Relaxed crystal structures

Mn2Ni3Si3 (Im-3m), relaxed in r2SCAN:
{"group": "Im-3m", "cell": {"a": 7.238}, "sites": [["Mn", "8c", 0.25, 0.25, 0.25], ["Ni", "12d", 0.25, 0, 0.5], ["Si", "12e", 0.2911, 0, 0]]}

Mn2Ni3Si3 (Pnma), relaxed in r2SCAN:
{"group": "Pnma", "cell": {"a": 19.164, "b": 3.636, "c": 5.605}, "sites": [["Ni", "4c", 0.0206, 0.25, 0.1526], ["Si", "4c", 0.0499, 0.25, 0.7562], ["Mn", "4c", 0.0634, 0.75, 0.4711], ["Mn", "4c", 0.1069, 0.75, 0.9814], ["Si", "4c", 0.133, 0.25, 0.2806], ["Ni", "4c", 0.1737, 0.25, 0.6819], ["Ni", "4c", 0.1992, 0.75, 0.3212], ["Si", "4c", 0.2299, 0.75, 0.9101]]}

Mn2Ni3Si3 (Pbam), relaxed in r2SCAN:
{"group": "Pbam", "cell": {"a": 4.96, "b": 9.862, "c": 3.721}, "sites": [["Si", "2a", 0, 0, 0], ["Ni", "2c", 0, 0.5, 0], ["Mn", "4g", 0.0918, 0.2463, 0], ["Ni", "4h", 0.3243, 0.3943, 0.5], ["Si", "4h", 0.3392, 0.1332, 0.5]]}

Mn2Ni3Si3 (Pnma), no spin, relaxed in r2SCAN:
{"group": "Pnma", "cell": {"a": 19.295, "b": 3.689, "c": 4.942}, "sites": [["Ni", "4c", 0.0196, 0.25, 0.1716], ["Si", "4c", 0.0457, 0.25, 0.7121], ["Mn", "4c", 0.0812, 0.75, 0.4631], ["Mn", "4c", 0.1038, 0.75, 0.9621], ["Si", "4c", 0.1361, 0.25, 0.2152], ["Ni", "4c", 0.1707, 0.25, 0.6653], ["Ni", "4c", 0.2035, 0.75, 0.3314], ["Si", "4c", 0.2214, 0.75, 0.8633]]}

Mn2Ni3Si3 (P21/m), relaxed in r2SCAN:
{"group": "P2_1/m", "cell": {"a": 5.771, "b": 3.543, "c": 37.615, "beta": 90.14}, "sites": [["Ni", "2e", 0.1443, 0.25, 0.0109], ["Si", "2e", 0.7604, 0.25, 0.0237], ["Mn", "2e", 0.469, 0.75, 0.0318], ["Mn", "2e", 0.9693, 0.75, 0.0599], ["Si", "2e", 0.2607, 0.25, 0.0681], ["Ni", "2e", 0.645, 0.25, 0.0807], ["Ni", "2e", 0.3572, 0.75, 0.1026], ["Si", "2e", 0.7414, 0.75, 0.1153], ["Mn", "2e", 0.0328, 0.25, 0.1235], ["Mn", "2e", 0.533, 0.25, 0.1515], ["Si", "2e", 0.2416, 0.75, 0.1597], ["Ni", "2e", 0.858, 0.75, 0.1725], ["Ni", "2e", 0.1473, 0.25, 0.1945], ["Si", "2e", 0.7632, 0.25, 0.207], ["Mn", "2e", 0.4716, 0.75, 0.2151], ["Mn", "2e", 0.9687, 0.75, 0.2437], ["Si", "2e", 0.263, 0.25, 0.2517], ["Ni", "2e", 0.6512, 0.25, 0.2643], ["Ni", "2e", 0.3605, 0.75, 0.2851], ["Si", "2e", 0.7454, 0.75, 0.3016], ["Mn", "2e", 0.0301, 0.25, 0.3067], ["Mn", "2e", 0.5239, 0.25, 0.3306], ["Si", "2e", 0.2205, 0.75, 0.341], ["Ni", "2e", 0.8189, 0.75, 0.3648], ["Ni", "2e", 0.1816, 0.25, 0.3748], ["Si", "2e", 0.5928, 0.25, 0.3933], ["Si", "2e", 0.0806, 0.75, 0.412], ["Ni", "2e", 0.6966, 0.75, 0.433], ["Ni", "2e", 0.3038, 0.25, 0.4369], ["Si", "2e", 0.9107, 0.25, 0.4588], ["Si", "2e", 0.4125, 0.75, 0.4763], ["Ni", "2e", 0.199, 0.25, 0.5014]]}

Mn2Ni3Si3 (P21/m), relaxed in r2SCAN:
{"group": "P2_1/m", "cell": {"a": 5.802, "b": 3.516, "c": 47.345, "beta": 93.09}, "sites": [["Ni", "2e", 0.147, 0.25, 0.0088], ["Si", "2e", 0.7688, 0.25, 0.0189], ["Mn", "2e", 0.4796, 0.75, 0.0252], ["Mn", "2e", 0.9896, 0.75, 0.0478], ["Si", "2e", 0.2842, 0.25, 0.0541], ["Ni", "2e", 0.6713, 0.25, 0.0642], ["Ni", "2e", 0.3929, 0.75, 0.0818], ["Si", "2e", 0.78, 0.75, 0.0919], ["Mn", "2e", 0.0748, 0.25, 0.0983], ["Mn", "2e", 0.5845, 0.25, 0.1209], ["Si", "2e", 0.2956, 0.75, 0.1272], ["Ni", "2e", 0.9173, 0.75, 0.1373], ["Ni", "2e", 0.2114, 0.25, 0.1549], ["Si", "2e", 0.8329, 0.25, 0.1649], ["Mn", "2e", 0.5436, 0.75, 0.1714], ["Mn", "2e", 0.0537, 0.75, 0.1938], ["Si", "2e", 0.3476, 0.25, 0.2004], ["Ni", "2e", 0.7349, 0.25, 0.2102], ["Ni", "2e", 0.4557, 0.75, 0.2282], ["Si", "2e", 0.8444, 0.75, 0.2377], ["Mn", "2e", 0.14, 0.25, 0.2446], ["Mn", "2e", 0.6458, 0.25, 0.2662], ["Si", "2e", 0.3612, 0.75, 0.2741], ["Ni", "2e", 0.9849, 0.75, 0.2828], ["Ni", "2e", 0.289, 0.25, 0.3042], ["Si", "2e", 0.9003, 0.25, 0.309], ["Mn", "2e", 0.6025, 0.75, 0.3186], ["Mn", "2e", 0.1099, 0.75, 0.3386], ["Si", "2e", 0.3834, 0.25, 0.3576], ["Ni", "2e", 0.7715, 0.25, 0.3514], ["Si", "2e", 0.8574, 0.75, 0.3796], ["Ni", "2e", 0.2537, 0.75, 0.3935], ["Ni", "2e", 0.6449, 0.25, 0.3984], ["Si", "2e", 0.0518, 0.25, 0.4146], ["Si", "2e", 0.5511, 0.75, 0.4288], ["Ni", "2e", 0.1741, 0.75, 0.4468], ["Ni", "2e", 0.7814, 0.25, 0.449], ["Si", "2e", 0.3995, 0.25, 0.4671], ["Si", "2e", 0.9055, 0.75, 0.4809], ["Ni", "2e", 0.6973, 0.25, 0.5008]]}

Mn2Ni3Si3 (Cmcm), relaxed in r2SCAN:
{"group": "Cmcm", "cell": {"a": 11.565, "b": 6.831, "c": 4.715}, "sites": [["Ni", "8e", 0.3322, 0, 0], ["Ni", "4c", 0, 0.2528, 0.25], ["Mn", "8g", 0.1172, 0.882, 0.25], ["Si", "4c", 0, 0.5948, 0.25], ["Si", "8g", 0.3016, 0.7029, 0.25]]}

Mn2Ni3Si3 (P63/mmc), relaxed in r2SCAN:
{"group": "P6_3/mmc", "cell": {"a": 11.726, "c": 4.709}, "sites": [["Ni", "12i", 0.3321, 0, 0], ["Ni", "6h", 0.0829, 0.1658, 0.25], ["Mn", "6h", 0.4119, 0.8238, 0.25], ["Mn", "6h", 0.7495, 0.499, 0.25], ["Si", "6h", 0.196, 0.392, 0.25], ["Si", "6h", 0.5319, 0.0638, 0.25], ["Si", "6h", 0.8715, 0.743, 0.25]]}

Mn2Ni3Si3 (Cmcm), no spin, relaxed in r2SCAN:
{"group": "Cmcm", "cell": {"a": 11.387, "b": 6.67, "c": 4.58}, "sites": [["Ni", "8e", 0.3342, 0, 0], ["Ni", "4c", 0, 0.2347, 0.25], ["Mn", "8g", 0.1171, 0.8861, 0.25], ["Si", "4c", 0, 0.605, 0.25], ["Si", "8g", 0.2998, 0.7015, 0.25]]}

Mn2Ni3Si3 (P21/m), no spin, relaxed in r2SCAN:
{"group": "P2_1/m", "cell": {"a": 5.24, "b": 3.61, "c": 37.627, "beta": 89.74}, "sites": [["Ni", "2e", 0.1543, 0.25, 0.0105], ["Si", "2e", 0.7324, 0.25, 0.0222], ["Mn", "2e", 0.4643, 0.75, 0.0355], ["Mn", "2e", 0.9636, 0.75, 0.0557], ["Si", "2e", 0.2309, 0.25, 0.0691], ["Ni", "2e", 0.6521, 0.25, 0.0808], ["Ni", "2e", 0.3421, 0.75, 0.1018], ["Si", "2e", 0.7635, 0.75, 0.1135], ["Mn", "2e", 0.0306, 0.25, 0.1269], ["Mn", "2e", 0.5301, 0.25, 0.147], ["Si", "2e", 0.2621, 0.75, 0.1604], ["Ni", "2e", 0.8402, 0.75, 0.1721], ["Ni", "2e", 0.1491, 0.25, 0.1931], ["Si", "2e", 0.7264, 0.25, 0.2048], ["Mn", "2e", 0.4585, 0.75, 0.2182], ["Mn", "2e", 0.9559, 0.75, 0.2381], ["Si", "2e", 0.2227, 0.25, 0.252], ["Ni", "2e", 0.6497, 0.25, 0.2634], ["Ni", "2e", 0.3362, 0.75, 0.2834], ["Si", "2e", 0.7592, 0.75, 0.2984], ["Mn", "2e", 0.023, 0.25, 0.3115], ["Mn", "2e", 0.528, 0.25, 0.3276], ["Si", "2e", 0.254, 0.75, 0.341], ["Ni", "2e", 0.8222, 0.75, 0.3617], ["Ni", "2e", 0.1558, 0.25, 0.3741], ["Si", "2e", 0.605, 0.25, 0.3877], ["Si", "2e", 0.1003, 0.75, 0.4118], ["Ni", "2e", 0.6846, 0.75, 0.4308], ["Ni", "2e", 0.3188, 0.25, 0.4358], ["Si", "2e", 0.8934, 0.25, 0.4568], ["Si", "2e", 0.396, 0.75, 0.477], ["Ni", "2e", 0.1854, 0.25, 0.5019]]}

Mn2Ni3Si3 (Pm), relaxed in r2SCAN:
{"group": "Pm", "cell": {"a": 5.834, "b": 7.139, "c": 6.894, "beta": 90.65}, "sites": [["Si", "1a", 0.143, 0, 0.06], ["Ni", "1a", 0.6528, 0, 0.448], ["Si", "1a", 0.7334, 0, 0.1341], ["Si", "1a", 0.2669, 0, 0.3942], ["Ni", "1a", 0.0395, 0, 0.6785], ["Ni", "1a", 0.5139, 0, 0.8465], ["Ni", "1b", 0.1465, 0.5, 0.0609], ["Ni", "1b", 0.6535, 0.5, 0.4483], ["Si", "1b", 0.769, 0.5, 0.1359], ["Si", "1b", 0.2661, 0.5, 0.3746], ["Mn", "1b", 0.0314, 0.5, 0.6736], ["Mn", "1b", 0.5438, 0.5, 0.8266], ["Ni", "2c", 0.8682, 0.24, 0.9525], ["Ni", "2c", 0.3671, 0.2523, 0.5612], ["Si", "2c", 0.2468, 0.2574, 0.8622], ["Si", "2c", 0.747, 0.2413, 0.6413], ["Mn", "2c", 0.9721, 0.2467, 0.3332], ["Mn", "2c", 0.463, 0.2531, 0.1748]]}

Mn2Ni3Si3 (P21/m), relaxed in r2SCAN:
{"group": "P2_1/m", "cell": {"a": 5.796, "b": 3.604, "c": 18.438, "beta": 93.1}, "sites": [["Mn", "2e", 0.0343, 0.25, 0.346], ["Mn", "2e", 0.0466, 0.25, 0.1192], ["Mn", "2e", 0.5422, 0.25, 0.066], ["Mn", "2e", 0.698, 0.25, 0.2248], ["Ni", "2e", 0.0105, 0.25, 0.5515], ["Ni", "2e", 0.1435, 0.25, 0.9781], ["Ni", "2e", 0.3493, 0.25, 0.4662], ["Ni", "2e", 0.5176, 0.25, 0.345], ["Ni", "2e", 0.6219, 0.25, 0.836], ["Ni", "2e", 0.9816, 0.25, 0.7634], ["Si", "2e", 0.2461, 0.25, 0.8617], ["Si", "2e", 0.249, 0.25, 0.6717], ["Si", "2e", 0.2803, 0.25, 0.2382], ["Si", "2e", 0.6846, 0.25, 0.6178], ["Si", "2e", 0.7395, 0.25, 0.4535], ["Si", "2e", 0.7535, 0.25, 0.9524]]}
